Relaxed structures: K0.5Na0.5TaO3/Ba0.5Ca0.5TiO3 on BaTiO3(001)

Each layer is strained to the substrate's lattice, and an alloy is one ordered cell. In a superlattice, the layers' middles were held while the interfaces relaxed.

Bulk Ba0.5Ca0.5TiO3, strained in its (001) plane, started from a⁻a⁻c⁺ tilts (Ba0.5Ca0.5TiO3), relaxed in r2SCAN:
{"group": "P2_1/m", "cell": {"a": 5.649, "b": 7.739, "c": 5.649, "beta": 90.0}, "sites": [["Ba", "2e", 0.4986, 0.25, 0.0014], ["Ca", "2e", 0.0103, 0.75, 0.4895], ["O", "2e", 0.0142, 0.75, 0.0262], ["O", "2e", 0.4733, 0.75, 0.4862], ["O", "4f", 0.2395, 0.018, 0.2605], ["O", "4f", 0.2474, 0.0002, 0.7474], ["Ti", "2a", 0, 0, 0], ["Ti", "2d", 0.5, 0, 0.5]]}

Bulk Ba0.5Ca0.5TiO3, strained in its (001) plane, started from a⁻a⁻c⁻ tilts (Ba0.5Ca0.5TiO3), relaxed in r2SCAN:
{"group": "P2/c", "cell": {"a": 5.649, "b": 5.649, "c": 7.742, "beta": 90.0}, "sites": [["Ba", "2e", 0, 0.4991, 0.75], ["Ca", "2f", 0.5, 0.0098, 0.25], ["O", "2e", 0, 0.0159, 0.25], ["O", "2f", 0.5, 0.4707, 0.25], ["O", "4g", 0.2564, 0.2437, 0.5103], ["O", "4g", 0.2568, 0.2434, 0.9897], ["Ti", "2a", 0, 0, 0], ["Ti", "2b", 0.5, 0.5, 0]]}

A superlattice of the two layers (5 Ba, 6 Ca, 7 K, 6 Na, 72 O, 13 Ta and 11 Ti atoms), relaxed in r2SCAN:
120
Lattice="5.649 0 0 0 5.649 0 0 0 47.0079" pbc="T T T"
O 4.252 1.461 0.021
O 1.416 4.256 0.031
O 4.293 4.236 0.082
O 0.045 0.145 1.919
O 2.888 2.794 1.947
Ba 2.783 5.626 1.936
Ca 5.412 2.614 1.96
O 4.357 4.189 3.772
Ti 5.541 5.606 3.848
O 4.313 1.41 3.885
Ti 2.68 2.82 3.89
O 1.457 4.224 3.875
O 1.412 1.49 3.961
Ba 2.795 0.006 5.813
Ca 5.482 2.842 5.838
O 3.012 2.895 5.803
O 5.597 5.527 5.813
O 1.353 1.471 7.6
Ti 0 0 7.739
O 4.252 1.427 7.741
Ti 2.825 2.825 7.739
O 1.397 4.222 7.738
O 4.296 4.178 7.879
O 0.08 0.148 9.674
O 2.674 2.746 9.674
Ca 0.058 2.765 9.674
Ba 2.832 5.641 9.674
O 4.296 4.178 11.47
Ti 0 0 11.609
O 4.252 1.427 11.607
Ti 2.825 2.825 11.609
O 1.397 4.222 11.611
O 1.353 1.471 11.748
Ba 2.817 0.008 13.544
O 2.975 2.903 13.544
Ca 5.591 2.884 13.544
O 5.569 5.501 13.544
O 1.28 1.481 15.325
Ti 0.091 0.013 15.485
O 4.189 1.429 15.5
Ti 2.928 2.826 15.5
O 1.354 4.251 15.497
O 4.257 4.156 15.64
O 0.082 0.179 17.42
O 2.65 2.739 17.422
Ca 0.046 2.769 17.354
Ba 2.82 5.639 17.465
O 4.37 4.18 19.198
Ti 5.521 0.024 19.356
O 4.292 1.419 19.372
Ti 2.642 2.829 19.373
O 1.424 4.206 19.368
O 1.351 1.515 19.512
Ca 5.428 2.927 21.017
K 2.774 0.012 21.257
O 3.024 2.907 21.31
O 5.6 5.48 21.307
O 1.4 1.447 23.147
O 4.268 1.398 23.23
Ta 2.759 2.829 23.251
O 1.46 4.242 23.259
O 4.326 4.169 23.348
Ta 5.588 5.643 23.253
O 0.054 0.051 25.24
O 2.85 2.774 25.236
K 2.799 5.644 25.24
Na 5.476 2.813 25.267
Ta 5.585 0 27.215
O 1.425 1.417 27.25
O 4.273 1.426 27.223
Ta 2.748 2.819 27.218
O 1.423 4.225 27.21
O 4.271 4.221 27.181
O 2.867 2.834 29.195
Na 5.554 2.827 29.208
O 0.002 5.633 29.197
K 2.809 5.646 29.201
Ta 0 0 31.177
O 1.401 1.424 31.177
O 4.249 1.425 31.177
Ta 2.825 2.825 31.177
O 1.4 4.224 31.177
O 4.248 4.225 31.178
O 0 0 33.156
K 2.825 0 33.156
Na 0 2.825 33.156
O 2.824 2.824 33.156
Ta 0 0 35.135
O 1.401 1.424 35.135
O 4.249 1.425 35.135
Ta 2.825 2.825 35.135
O 1.4 4.224 35.135
O 4.248 4.225 35.135
O 0 0 37.114
K 2.824 0 37.114
Na 0 2.824 37.114
O 2.825 2.825 37.114
O 1.396 1.441 39.08
O 4.248 1.439 39.089
Ta 2.822 2.759 39.079
O 1.404 4.239 39.092
O 4.244 4.239 39.099
Ta 0 5.579 39.105
O 0.011 0.06 41.071
Na 5.632 2.646 41.071
O 2.815 2.823 41.062
K 2.823 5.608 41.065
O 4.246 1.433 43.044
Ta 2.814 2.743 43.013
O 1.416 4.244 43.042
O 4.25 4.232 43.012
O 1.397 1.445 43.073
Ta 5.641 5.549 43.073
O 5.628 0.018 45.031
Na 5.56 2.579 45.048
O 2.884 2.871 45.006
K 2.814 5.611 45.022
Ta 2.771 2.76 46.932
O 1.392 1.472 46.983
Ti 5.612 5.526 46.951
